Relaxed structures from a DFT study of an O vacancy near the interface of amorphous Al2O3 on amorphous In3GaZn2O8

They can include metastable forms and reference structures, such as a clean host or a free molecule. Learned potentials proposed many of the starting structures, and made any amorphous part.

A periodic cell (Al52Ga10In30O157Zn20), relaxed in r2SCAN:
269
Lattice="11 0 0 0 11 0 0 0 26.1985" pbc="T T T"
O 7.544 9.477 0.209
O 0.347 10.065 0.176
In 8.175 3.538 0.453
O 5.5 7.157 0.513
In 2.557 3.749 0.643
Zn 6.991 0.255 0.821
Zn 3.6 0.355 0.772
O 9.226 5.194 0.96
Ga 5.714 5.286 1.016
O 5.974 3.191 1.12
In 3.447 7.469 1.074
O 1.308 7.727 1.111
In 9.391 9.094 1.091
O 3.848 5.229 1.386
In 0.105 6.007 1.459
Zn 0.032 2.425 1.65
O 9.16 2.245 1.701
O 3.272 9.677 1.703
O 3.292 2.048 1.883
Zn 1.336 9.716 1.953
O 1.026 3.992 2.26
O 5.87 0.137 2.393
O 9.469 7.479 2.404
O 0.861 0.786 2.549
O 8.862 10.534 2.543
O 6.532 5.657 2.694
Zn 8.465 5.734 2.698
In 5.331 2.13 2.802
O 3.933 7.273 3.126
Zn 4.15 5.222 3.403
Ga 10.322 0.081 3.533
Ga 2.347 1.533 3.451
Zn 8.883 2.744 3.546
O 0.589 6.517 3.618
O 0.251 9.433 3.619
In 4.293 9.462 3.551
O 7.167 1.987 3.933
O 9.455 4.531 3.999
Ga 10.207 7.735 4.136
O 6.182 8.928 4.135
In 7.273 10.714 4.146
O 3.614 0.41 4.237
O 4.729 3.56 4.193
In 0.662 4.441 4.339
Zn 2.338 7.138 4.31
O 10.053 1.52 4.598
In 6.439 6.909 4.578
O 2.668 5.303 4.806
O 1.794 2.585 4.854
O 8.559 7.149 5.021
O 3.004 8.732 5.21
Zn 1.215 9.47 5.362
O 8.885 10.171 5.541
In 6.357 2.899 5.639
O 6.854 5.017 5.678
O 10.876 8.105 5.906
Zn 4.347 0.51 6.04
O 6.395 0.503 6
In 3.209 3.899 6.147
In 8.969 5.041 6.059
O 0.114 4.835 6.345
O 5.229 7.014 6.314
In 9.142 1.056 6.47
Zn 1.255 1.544 6.468
O 4.56 2.383 6.607
O 8.195 2.999 6.761
O 1.355 10.632 6.837
In 8.89 8.457 6.882
Zn 0.415 6.585 7.088
In 3.924 8.316 7.163
Zn 5.893 5.527 7.333
O 10.704 1.77 7.535
O 2.152 2.862 7.669
O 9.386 6.478 7.655
O 4.323 10.367 7.655
O 1.831 7.79 7.877
O 4.211 4.736 8.084
O 7.219 8.828 8.113
In 6.439 10.823 8.058
Ga 0.966 9.502 8.207
O 8.361 0.636 8.415
In 4.009 2.589 8.692
O 10.209 9.204 8.8
In 7.803 2.822 8.874
In 0.379 3.055 8.935
O 6.875 4.858 8.937
O 5.948 1.778 8.95
Zn 8.663 5.674 9.246
O 4.394 8.124 9.333
O 9.535 3.935 9.691
Zn 2.373 7.558 9.805
O 1.813 9.725 9.853
In 3.934 10.21 9.902
O 3.17 1.186 10.045
In 4.912 5.219 10.056
In 6.611 8.285 10.068
In 9.225 0.109 10.232
O 1.768 3.674 10.331
Ga 10.207 8.1 10.341
O 6.036 10.356 10.318
O 10.774 1.491 10.484
O 8.564 7.224 10.476
O 0.6 6.949 10.576
Zn 1.376 0.455 10.674
O 4.621 3.284 10.764
O 7.992 1.799 10.918
Zn 6.014 1.764 10.986
O 3.25 6.302 11.058
O 6.071 6.476 11.245
Ga 2.958 2.662 11.489
In 1.438 5.281 11.617
O 9.964 9.509 11.609
In 9.496 3.01 11.748
Zn 7.922 6.286 12.12
O 3.74 9.575 12.059
In 4.502 7.51 12.279
O 2.063 1.221 12.359
O 6.294 8.666 12.562
O 8.07 4.442 12.65
O 10.834 4.38 12.654
Zn 5.53 10.46 12.718
O 5.357 1.379 12.804
O 2.71 4.001 12.768
Ga 9.973 8.825 13.334
O 10.017 1.502 13.367
O 8.713 7.451 13.57
Ga 0.841 1.355 13.668
In 2.475 9.418 13.68
O 0.669 8.176 13.8
O 3.501 7.566 14.07
Ga 5.844 2.285 14.29
Al 0.121 4.216 14.359
Al 7.999 4.199 14.356
Zn 3.407 4.342 14.404
In 7.107 8.474 14.463
O 5.371 4.062 14.57
O 1.242 10.826 14.617
O 7.656 2.494 14.65
O 6.269 10.357 14.692
O 0.963 2.762 14.836
O 1.285 5.422 14.832
O 9.368 9.824 14.851
In 9.133 1.029 15.217
Al 0.837 7.078 15.169
O 9.568 4.486 15.283
O 7.338 5.598 15.291
Al 5.606 5.428 15.807
O 3.134 9.404 15.793
O 3.861 5.747 15.861
Al 3.668 7.61 15.934
O 5.255 1.641 16.01
O 10.268 7.22 15.972
O 5.686 7.435 16.023
Al 8.834 6.184 16.126
Al 6.09 0.086 16.248
Al 9.77 8.913 16.347
Al 1.81 10.467 16.298
O 2.915 3.504 16.374
O 1.942 7.115 16.513
Al 1.194 2.578 16.633
Al 2.191 5.23 16.602
O 8.116 8.119 16.642
O 10.341 2.008 16.737
O 7.812 0.251 16.772
O 2.056 1.073 16.924
Al 4.466 2.924 17.029
O 0.26 9.703 16.979
O 0.523 4.272 17.114
Al 9.728 3.634 17.281
O 5.678 4.335 17.32
Al 6.492 8.342 17.378
O 5.473 9.843 17.362
O 8.652 5.232 17.628
O 7.995 2.809 17.663
O 3.963 7.71 17.923
Al 7.22 4.262 18.187
Al 7.905 1.187 18.268
Al 4.058 9.377 18.335
O 2.556 10.207 18.294
O 2.425 5.284 18.4
O 4.146 2.066 18.519
Al 0.801 9.589 18.711
Al 2.492 1.101 18.751
O 1.361 2.552 18.779
Al 2.644 6.944 18.842
Al 0.976 4.39 19.035
O 6.416 0.64 19.082
O 10.089 3.487 19.135
O 6.811 8.497 19.118
O 1.276 7.976 19.203
O 10.082 9.058 19.278
O 9.255 0.88 19.352
O 10.861 5.769 19.374
Al 10.802 1.867 19.507
O 0.697 0.192 19.567
O 7.469 4.506 19.903
Al 10.608 7.421 19.933
Al 4.994 1.529 20.009
Al 9.296 5.015 19.963
O 4.571 9.32 20.117
Al 6.338 10.101 20.098
Al 9.464 10.368 20.248
O 8.834 6.813 20.265
O 3.3 0.817 20.428
Al 7.238 7.368 20.44
O 3.332 6.776 20.5
O 5.839 6.302 20.677
O 1.697 4.359 20.88
O 5.846 2.758 21.001
O 7.905 10.132 20.959
O 0.371 1.921 21.247
Al 6.105 4.578 21.242
Al 4.734 7.674 21.206
O 5.551 0.269 21.333
Al 0.896 0.209 21.475
O 1.981 9.789 21.508
Al 3.727 10.374 21.515
O 9.82 4.604 21.617
Al 2.874 5.485 21.595
O 0.097 7.409 21.63
O 10.329 10.441 21.75
O 6.437 8.38 21.797
Al 1.281 3.121 22.077
O 4.299 4.55 22.12
Al 6.484 1.616 22.336
Al 1.613 8.167 22.366
Al 0.077 5.75 22.521
O 3.708 8.415 22.491
Al 7.517 9.559 22.607
O 8.131 2.287 22.706
O 7.129 4.885 22.762
O 1.893 6.357 22.787
O 2.7 2.44 22.955
Al 8.771 4.139 22.962
O 0.618 4.091 23.349
O 3.926 10.944 23.276
O 0.988 0.43 23.391
O 8.929 8.918 23.447
O 6.894 0.013 23.456
Al 4.099 3.403 23.47
Al 10.395 10.027 23.451
O 5.53 2.366 23.663
O 9.739 5.899 23.721
O 0.689 8.821 23.832
Al 2.606 0.904 23.86
O 4.931 6.439 23.907
Al 6.47 5.769 24.184
Al 4.096 7.91 24.154
Al 8.633 1.652 24.305
Al 9.18 7.388 24.406
Al 5.343 10.805 24.35
O 9.815 0.36 24.57
O 9.321 3.398 24.583
O 5.36 9.082 24.733
O 7.477 7.118 24.789
Al 0.045 3.878 24.992
O 3.96 3.392 25.253
O 2.769 8.057 25.277
Al 0.512 0.617 25.395
O 2.324 0.654 25.537
O 6.519 4.604 25.514
O 7.44 1.795 25.613
Al 5.643 2.585 25.564
Al 0.97 8.409 25.602
O 5.157 0.766 25.814
O 10.204 7.795 25.762
Al 6.509 8.229 25.796
O 0.406 2.343 25.859
O 1.005 4.98 25.962

A periodic cell (Al52Ga10In30O157Zn20, charge +1, net moment 1 μB), relaxed in r2SCAN:
269
Lattice="11 0 0 0 11 0 0 0 26.1985" pbc="T T T"
O 7.543 9.473 0.219
O 0.346 10.065 0.187
In 8.19 3.53 0.448
O 5.514 7.157 0.535
In 2.563 3.753 0.64
Zn 6.962 0.245 0.804
Zn 3.596 0.354 0.767
O 9.228 5.189 0.98
Ga 5.724 5.286 1.021
O 5.983 3.192 1.129
In 3.457 7.466 1.075
O 1.316 7.727 1.12
In 9.392 9.097 1.087
O 3.857 5.226 1.394
In 0.105 6.013 1.452
Zn 0.045 2.433 1.642
O 9.175 2.243 1.707
O 3.278 9.679 1.711
O 3.303 2.048 1.888
Zn 1.341 9.71 1.95
O 1.036 3.996 2.265
O 5.875 0.131 2.409
O 9.472 7.482 2.409
O 0.872 0.792 2.549
O 8.871 10.525 2.558
O 6.532 5.656 2.715
Zn 8.467 5.736 2.706
In 5.341 2.13 2.801
O 3.945 7.274 3.131
Ga 2.357 1.536 3.45
Zn 4.152 5.215 3.402
Ga 10.338 0.089 3.519
Zn 8.894 2.743 3.544
In 4.304 9.466 3.548
O 0.594 6.521 3.626
O 0.262 9.438 3.624
O 7.177 1.987 3.935
O 9.461 4.528 4.01
Ga 10.212 7.742 4.134
In 7.284 10.712 4.144
O 3.613 0.407 4.248
O 4.731 3.553 4.202
O 6.182 8.933 4.165
In 0.669 4.446 4.338
Zn 2.345 7.137 4.3
O 10.058 1.512 4.604
In 6.439 6.909 4.579
O 2.676 5.304 4.814
O 1.798 2.585 4.854
O 8.561 7.147 5.023
O 3.009 8.729 5.212
Zn 1.223 9.47 5.36
In 6.368 2.898 5.637
O 8.878 10.166 5.559
O 6.862 5.015 5.684
O 10.875 8.111 5.909
Zn 4.36 0.513 6.039
O 6.406 0.508 6.004
In 3.217 3.882 6.135
In 8.976 5.042 6.059
O 0.12 4.835 6.348
O 5.234 7.007 6.319
In 9.146 1.052 6.469
Zn 1.252 1.544 6.463
O 4.576 2.384 6.615
O 8.2 2.995 6.767
O 1.356 10.634 6.835
In 8.889 8.45 6.875
Zn 0.423 6.587 7.078
In 3.928 8.317 7.153
Zn 5.893 5.516 7.333
O 10.705 1.77 7.537
O 4.331 10.365 7.649
O 2.162 2.853 7.664
O 9.393 6.479 7.658
O 1.833 7.794 7.872
O 4.214 4.736 8.091
O 7.223 8.817 8.105
In 6.447 10.817 8.054
Ga 0.971 9.506 8.204
O 8.368 0.624 8.415
In 4.019 2.589 8.694
O 10.214 9.219 8.805
In 7.808 2.815 8.875
In 0.392 3.052 8.933
O 6.88 4.852 8.939
O 5.958 1.771 8.958
Zn 8.668 5.665 9.244
O 4.394 8.122 9.318
O 9.54 3.926 9.684
Zn 2.373 7.563 9.799
O 1.823 9.726 9.847
In 3.948 10.206 9.899
O 3.192 1.18 10.046
In 4.909 5.217 10.058
In 6.605 8.272 10.05
In 9.259 0.113 10.212
O 1.783 3.679 10.321
Ga 10.206 8.099 10.334
O 6.054 10.334 10.289
O 10.798 1.486 10.475
O 8.56 7.229 10.459
O 0.597 6.952 10.567
Zn 1.403 0.457 10.675
O 4.631 3.284 10.761
O 8.01 1.781 10.911
Zn 6.026 1.756 10.988
O 3.252 6.311 11.05
O 6.067 6.491 11.224
Ga 2.97 2.669 11.492
In 1.446 5.284 11.613
O 9.944 9.521 11.585
In 9.496 3.008 11.747
Zn 7.924 6.302 12.113
O 3.743 9.582 12.051
In 4.502 7.515 12.281
O 2.07 1.232 12.358
O 10.84 4.378 12.63
O 8.062 4.451 12.616
O 6.284 8.664 12.577
O 5.364 1.378 12.796
O 2.728 4.017 12.757
Zn 5.517 10.456 12.76
Ga 9.967 8.85 13.323
O 10.019 1.507 13.353
O 8.711 7.475 13.54
Ga 0.843 1.363 13.665
In 2.474 9.426 13.677
O 0.661 8.189 13.768
O 3.49 7.57 14.057
Ga 5.839 2.296 14.284
Al 0.116 4.227 14.342
Al 7.981 4.215 14.325
Zn 3.399 4.345 14.41
O 5.374 4.077 14.549
In 7.112 8.475 14.48
O 7.655 2.508 14.624
O 1.239 10.832 14.607
O 6.263 10.36 14.695
O 0.961 2.776 14.822
O 1.278 5.435 14.807
O 9.367 9.843 14.834
Al 0.828 7.092 15.144
In 9.125 1.047 15.209
O 9.558 4.516 15.233
O 7.332 5.624 15.257
Al 5.604 5.443 15.796
O 3.132 9.414 15.774
O 3.856 5.758 15.852
O 10.255 7.236 15.942
Al 3.66 7.619 15.93
O 5.25 1.653 15.998
O 5.68 7.447 16.017
Al 8.853 6.157 16.088
Al 6.082 0.097 16.25
Al 9.762 8.928 16.336
Al 1.81 10.476 16.296
O 2.91 3.519 16.363
O 1.931 7.129 16.489
Al 1.188 2.591 16.623
Al 2.18 5.248 16.593
O 8.102 8.162 16.621
O 10.334 2.022 16.718
O 7.806 0.268 16.761
O 2.052 1.086 16.911
Al 4.462 2.938 17.023
O 0.254 9.712 16.969
O 0.51 4.283 17.102
Al 9.723 3.631 17.302
O 5.681 4.346 17.304
Al 6.487 8.355 17.377
O 5.464 9.852 17.361
O 8.651 5.229 17.599
O 7.992 2.814 17.668
O 3.951 7.719 17.916
Al 7.218 4.272 18.181
Al 7.904 1.19 18.268
Al 4.053 9.384 18.339
O 2.552 10.215 18.275
O 2.416 5.296 18.389
O 4.147 2.078 18.511
Al 2.491 1.11 18.741
Al 0.796 9.594 18.702
O 1.356 2.56 18.769
Al 2.644 6.95 18.85
Al 0.975 4.398 19.035
O 6.414 0.641 19.08
O 10.088 3.491 19.141
O 6.806 8.5 19.116
O 1.276 7.983 19.199
O 9.258 0.882 19.347
O 10.08 9.061 19.273
O 10.856 5.773 19.375
Al 10.805 1.87 19.512
O 0.7 0.196 19.564
O 7.47 4.52 19.896
Al 10.608 7.428 19.935
Al 4.997 1.538 20.002
Al 9.296 5.021 19.977
O 4.567 9.325 20.119
Al 6.338 10.105 20.101
Al 9.464 10.37 20.245
O 8.835 6.82 20.273
O 3.303 0.825 20.415
Al 7.237 7.373 20.44
O 3.332 6.778 20.5
O 5.838 6.307 20.684
O 1.702 4.36 20.876
O 5.85 2.764 21
O 7.906 10.137 20.959
O 0.377 1.921 21.248
Al 6.106 4.583 21.244
Al 4.732 7.68 21.206
O 5.55 0.277 21.332
Al 0.897 0.208 21.473
O 1.99 9.796 21.513
Al 3.731 10.39 21.508
O 9.823 4.606 21.624
Al 2.876 5.487 21.598
O 0.105 7.412 21.631
O 10.332 10.44 21.747
O 6.434 8.39 21.796
Al 1.289 3.122 22.075
O 4.302 4.554 22.127
Al 6.484 1.621 22.334
Al 1.623 8.168 22.368
Al 0.082 5.753 22.526
O 3.704 8.401 22.499
Al 7.522 9.561 22.606
O 8.133 2.287 22.709
O 7.133 4.884 22.766
O 1.895 6.355 22.792
O 2.705 2.438 22.957
Al 8.773 4.133 22.966
O 0.625 4.09 23.348
O 3.929 10.942 23.276
O 0.985 0.43 23.396
Al 10.401 10.026 23.448
O 6.898 0.014 23.459
Al 4.101 3.405 23.473
O 8.933 8.917 23.45
O 5.533 2.368 23.668
O 9.749 5.897 23.733
O 0.694 8.821 23.837
Al 2.606 0.9 23.858
O 4.934 6.429 23.942
Al 6.478 5.765 24.191
Al 4.098 7.904 24.159
Al 8.63 1.643 24.304
Al 5.345 10.801 24.349
Al 9.187 7.387 24.408
O 9.816 0.355 24.576
O 9.325 3.392 24.589
O 5.359 9.079 24.74
O 7.485 7.115 24.796
Al 0.052 3.876 24.987
O 3.966 3.39 25.26
O 2.774 8.056 25.289
Al 0.513 0.614 25.392
O 2.325 0.646 25.537
O 6.531 4.602 25.526
O 7.442 1.793 25.618
Al 5.65 2.589 25.566
Al 0.975 8.407 25.605
O 5.164 0.762 25.82
O 10.21 7.789 25.772
Al 6.512 8.224 25.797
O 0.418 2.343 25.86
O 1.007 4.978 25.967

A periodic cell (Al52Ga10In30O157Zn20, charge +2), relaxed in r2SCAN:
269
Lattice="11 0 0 0 11 0 0 0 26.1985" pbc="T T T"
O 7.544 9.48 0.244
O 0.34 10.073 0.215
In 8.2 3.537 0.449
O 5.508 7.158 0.54
In 2.566 3.749 0.653
Zn 6.958 0.246 0.829
Zn 3.6 0.353 0.79
O 9.232 5.192 0.994
Ga 5.724 5.29 1.035
O 6 3.206 1.144
In 3.459 7.469 1.085
O 1.323 7.734 1.134
In 9.392 9.102 1.103
O 3.858 5.225 1.412
In 0.105 6.026 1.459
O 9.171 2.243 1.718
Zn 0.039 2.443 1.652
O 3.279 9.676 1.731
O 3.305 2.048 1.917
Zn 1.345 9.715 1.968
O 1.04 3.995 2.281
O 5.861 0.129 2.434
O 9.47 7.487 2.425
O 0.869 0.802 2.558
O 8.861 10.523 2.579
O 6.532 5.667 2.729
Zn 8.466 5.737 2.715
In 5.349 2.136 2.8
O 3.932 7.269 3.15
Zn 4.132 5.2 3.416
Ga 10.339 0.098 3.51
Ga 2.348 1.543 3.475
Zn 8.879 2.736 3.553
O 0.584 6.523 3.638
O 0.259 9.446 3.643
In 4.286 9.453 3.575
O 7.172 1.973 3.955
O 9.449 4.519 4.014
Ga 10.204 7.745 4.149
O 4.724 3.54 4.204
O 6.166 8.92 4.18
In 7.268 10.701 4.161
O 3.545 0.364 4.281
In 0.658 4.442 4.338
Zn 2.33 7.13 4.311
O 10.055 1.504 4.612
In 6.428 6.897 4.587
O 2.67 5.297 4.833
O 1.781 2.582 4.888
O 8.551 7.141 5.035
O 2.983 8.709 5.25
Zn 1.212 9.486 5.38
In 6.328 2.883 5.641
O 8.839 10.158 5.593
O 6.849 5.003 5.688
O 10.86 8.115 5.927
O 6.339 0.481 5.995
Zn 4.311 0.495 6.054
In 8.962 5.019 6.061
In 3.166 3.89 6.183
O 0.11 4.838 6.334
O 5.222 6.988 6.33
In 9.163 1.047 6.473
Zn 1.212 1.569 6.514
O 4.526 2.375 6.613
O 8.162 2.966 6.751
In 8.872 8.427 6.887
O 1.276 10.643 6.87
Zn 0.401 6.575 7.074
In 3.904 8.271 7.177
Zn 5.88 5.493 7.338
O 10.659 1.867 7.56
O 2.135 2.854 7.725
O 9.374 6.449 7.664
O 4.298 10.321 7.655
O 1.809 7.757 7.901
In 6.427 10.773 8.024
O 4.189 4.73 8.094
O 7.203 8.779 8.119
Ga 0.957 9.472 8.22
O 8.354 0.571 8.382
In 4.01 2.563 8.697
O 10.2 9.175 8.815
O 5.947 1.728 8.915
In 7.787 2.777 8.852
O 6.85 4.816 8.931
In 0.39 3.038 9.049
Zn 8.643 5.618 9.244
O 4.368 8.072 9.338
O 9.471 3.868 9.694
Zn 2.312 7.483 9.837
O 1.809 9.682 9.861
In 3.931 10.16 9.892
O 3.201 1.141 10.047
In 9.284 0.067 10.142
In 4.871 5.189 10.067
In 6.592 8.242 10.066
O 6.038 10.308 10.268
O 1.797 3.698 10.414
O 8.537 7.196 10.439
Ga 10.192 8.049 10.354
O 10.807 1.419 10.457
Zn 1.417 0.424 10.682
O 4.646 3.239 10.733
O 0.566 6.904 10.655
Zn 5.991 1.649 10.941
O 7.971 1.672 10.873
O 3.219 6.267 11.097
O 6.044 6.461 11.205
Ga 2.993 2.642 11.505
O 9.899 9.532 11.524
In 9.339 2.921 11.777
In 1.445 5.257 11.842
O 3.754 9.59 12.043
Zn 7.935 6.278 12.108
In 4.481 7.511 12.258
O 2.072 1.21 12.359
O 10.785 4.125 12.521
O 7.986 4.443 12.643
O 6.279 8.617 12.55
O 5.349 1.342 12.775
O 2.875 3.941 12.828
Zn 5.545 10.415 12.772
O 9.981 1.393 13.314
Ga 9.95 8.948 13.287
O 8.749 7.535 13.439
Ga 0.803 1.395 13.621
O 0.653 8.34 13.72
In 2.469 9.485 13.651
O 3.459 7.586 14.022
Al 10.966 4.225 14.248
O 1.054 5.575 14.189
Ga 5.852 2.232 14.268
Al 7.715 4.232 14.354
Zn 3.654 4.43 14.371
In 7.122 8.37 14.465
O 7.656 2.444 14.591
O 5.688 4.097 14.619
O 1.248 10.896 14.611
O 6.343 10.296 14.66
O 0.855 2.814 14.785
O 9.385 9.88 14.83
Al 0.793 7.084 14.962
In 9.124 1.04 15.199
O 9.466 4.472 15.24
O 7.381 5.83 15.2
O 3.921 5.721 15.805
O 3.083 9.394 15.769
O 5.112 1.457 15.861
Al 5.704 5.601 15.94
O 10.259 7.262 15.86
Al 3.626 7.611 15.875
O 5.632 7.546 15.973
Al 8.922 6.121 16.07
Al 6.124 0.013 16.209
O 2.879 3.506 16.279
O 1.907 6.953 16.295
Al 9.764 8.935 16.301
Al 1.795 10.483 16.274
Al 1.107 2.624 16.562
O 8.104 8.236 16.627
O 2.214 1.165 16.738
O 10.338 2.028 16.746
Al 2.315 5.204 16.676
O 7.786 0.349 16.765
Al 3.779 2.11 16.801
O 0.559 4.332 17.035
O 0.25 9.749 16.973
Al 9.722 3.67 17.283
Al 6.492 8.331 17.384
O 5.463 9.844 17.367
O 5.949 5.12 17.568
O 8.814 5.279 17.63
O 7.965 2.913 17.688
O 3.846 7.735 17.868
O 2.532 10.278 18.242
Al 7.875 1.27 18.276
Al 7.318 4.442 18.262
Al 4.03 9.391 18.318
O 2.456 5.293 18.437
O 4.063 1.835 18.493
O 1.363 2.525 18.709
Al 0.783 9.597 18.703
Al 2.672 6.943 18.929
Al 2.419 1.039 18.96
O 6.422 0.656 19.103
O 10.152 3.523 19.131
Al 0.998 4.395 19.056
O 6.803 8.493 19.124
O 1.295 7.992 19.183
O 9.261 0.909 19.336
O 10.107 9.091 19.311
O 10.928 5.787 19.439
Al 10.794 1.889 19.513
O 0.736 0.217 19.568
Al 4.988 1.505 20.02
O 7.581 4.513 19.995
Al 9.364 5.038 20.023
Al 10.627 7.446 19.959
O 4.549 9.333 20.096
Al 6.332 10.097 20.094
O 8.87 6.838 20.273
Al 9.45 10.401 20.259
Al 7.258 7.36 20.432
O 3.255 0.835 20.566
O 3.363 6.782 20.55
O 5.87 6.295 20.715
O 1.754 4.336 20.883
O 5.841 2.758 20.992
O 7.899 10.159 20.964
O 0.399 1.938 21.24
Al 4.776 7.672 21.242
O 5.539 0.256 21.345
Al 6.147 4.576 21.257
Al 0.913 0.225 21.52
O 1.968 9.778 21.531
Al 2.903 5.478 21.634
Al 3.733 10.337 21.581
O 9.873 4.608 21.664
O 0.103 7.428 21.659
O 6.452 8.396 21.787
O 10.328 10.482 21.759
Al 1.304 3.129 22.099
O 4.326 4.552 22.164
Al 6.485 1.616 22.337
Al 1.6 8.18 22.393
O 3.757 8.472 22.5
Al 0.098 5.767 22.564
Al 7.523 9.571 22.608
O 8.136 2.289 22.711
O 7.148 4.882 22.794
O 1.914 6.378 22.803
O 2.708 2.449 22.995
Al 8.781 4.128 22.974
O 3.934 10.952 23.326
O 0.996 0.448 23.411
O 0.662 4.111 23.374
O 6.909 0.024 23.47
Al 4.114 3.399 23.495
O 8.932 8.925 23.458
Al 10.389 10.039 23.459
O 5.542 2.356 23.683
O 9.77 5.909 23.766
Al 2.614 0.916 23.894
O 4.953 6.481 23.908
O 0.685 8.84 23.86
Al 6.479 5.78 24.198
Al 4.111 7.947 24.169
Al 8.629 1.644 24.309
Al 9.191 7.399 24.426
Al 5.362 10.826 24.377
O 9.821 0.363 24.592
O 9.338 3.392 24.593
O 7.491 7.123 24.817
O 5.372 9.104 24.77
Al 0.06 3.889 25.001
O 3.978 3.391 25.283
O 2.777 8.073 25.294
Al 0.511 0.623 25.417
O 6.523 4.616 25.536
O 2.321 0.65 25.569
O 7.448 1.803 25.628
Al 5.662 2.598 25.583
Al 0.977 8.421 25.623
O 10.213 7.798 25.794
Al 6.516 8.231 25.816
O 5.175 0.775 25.857
O 0.425 2.356 25.877
O 1.014 4.986 25.99
